Relaxed crystal structures

Ti5AlPb2 (I4/mcm), relaxed in r2SCAN:
{"group": "I4/mcm", "cell": {"a": 10.751, "c": 5.168}, "sites": [["Ti", "4b", 0, 0.5, 0.25], ["Ti", "16k", 0.0731, 0.2143, 0], ["Al", "4a", 0, 0, 0.25], ["Pb", "8h", 0.165, 0.665, 0]]}

Ti6TlSn (Pm-3), relaxed in r2SCAN:
{"group": "Pm-3", "cell": {"a": 5.28}, "sites": [["Ti", "6f", 0.2502, 0, 0.5], ["Tl", "1a", 0, 0, 0], ["Sn", "1b", 0.5, 0.5, 0.5]]}

Ti6GaC (R-3), relaxed in r2SCAN:
{"group": "R-3", "cell": {"a": 7.806, "c": 7.064}, "sites": [["Ti", "18f", 0.0755, 0.2484, 0.6644], ["Ga", "3a", 0, 0, 0], ["C", "3b", 0, 0, 0.5]]}
